Relaxed structures from a DFT study of the reaction H2* → 2 H* on Mo(110) precovered with 12.5 CO per nm²

They can include metastable forms and reference structures, such as a clean host or a free molecule. Learned potentials proposed many of the starting structures, and made any amorphous part.

A slab (C14Mo64O14), relaxed in rev-vdW-DF2 with the first 32 atoms held:
92
Lattice="10.9074 0 0 -3.6358 10.2836 0 0 0 22.5" pbc="T T F"
Mo 0 0 6
Mo 2.727 0 6
Mo 5.454 0 6
Mo 8.181 0 6
Mo -0.909 2.571 6
Mo 1.818 2.571 6
Mo 4.545 2.571 6
Mo 7.272 2.571 6
Mo -1.818 5.142 6
Mo 0.909 5.142 6
Mo 3.636 5.142 6
Mo 6.363 5.142 6
Mo -2.727 7.713 6
Mo 0 7.713 6
Mo 2.727 7.713 6
Mo 5.454 7.713 6
Mo 0.909 1.285 8.226
Mo 3.636 1.285 8.226
Mo 6.363 1.285 8.226
Mo 9.089 1.285 8.226
Mo 0 3.856 8.226
Mo 2.727 3.856 8.226
Mo 5.454 3.856 8.226
Mo 8.181 3.856 8.226
Mo -0.909 6.427 8.226
Mo 1.818 6.427 8.226
Mo 4.545 6.427 8.226
Mo 7.272 6.427 8.226
Mo -1.818 8.998 8.226
Mo 0.909 8.998 8.226
Mo 3.636 8.998 8.226
Mo 6.363 8.998 8.226
Mo 8.183 0.013 10.428
Mo 0.916 5.145 10.43
Mo -2.708 7.684 10.443
Mo -0.001 7.706 10.413
Mo 2.729 7.716 10.448
Mo -0.922 10.274 10.427
Mo 5.456 0.009 10.477
Mo 7.271 2.542 10.473
Mo -0.904 2.568 10.475
Mo 1.813 2.571 10.471
Mo 4.525 2.588 10.466
Mo -1.814 5.129 10.47
Mo 6.351 5.124 10.463
Mo 3.626 5.157 10.453
Mo 5.474 7.729 10.453
Mo 7.257 10.269 10.461
Mo 6.353 1.281 12.614
Mo 5.454 3.881 12.623
Mo -1.781 9.018 12.635
Mo 3.658 8.995 12.638
Mo 6.375 8.993 12.607
Mo 0.943 1.308 12.724
Mo 3.666 1.351 12.692
Mo -0.021 3.814 12.729
Mo 2.69 3.897 12.705
Mo 8.159 3.862 12.714
Mo -0.887 6.387 12.67
Mo 4.52 6.402 12.688
Mo 1.814 6.466 12.694
Mo 7.286 6.463 12.693
Mo 0.94 9.061 12.695
Mo 9.066 1.249 12.774
C 4.301 2.613 14.207
C 10.085 0.466 14.394
C 7.894 1.653 14.41
C 7.265 4.434 14.445
C 1.904 4.456 14.514
C 1.316 7.233 14.521
C 6.772 7.315 14.461
C 1.105 10.098 14.453
C 1.724 1.538 14.595
C -0.758 3.509 14.613
C 4.309 5.945 14.663
C -1.382 6.271 14.655
C 3.903 8.867 14.674
C -1.622 9.032 14.685
O 4.554 2.887 15.334
O 10.267 0.187 15.517
O 7.488 1.704 15.504
O 4.862 0.08 15.583
O 6.972 4.549 15.568
O 6.632 7.597 15.582
O 1.932 1.647 15.729
O -0.943 3.358 15.747
O 1.72 4.571 15.656
O 1.211 7.415 15.665
O 4.257 5.789 15.804
O -1.53 6.202 15.797
O 3.982 8.875 15.821
O -1.568 9.058 15.833
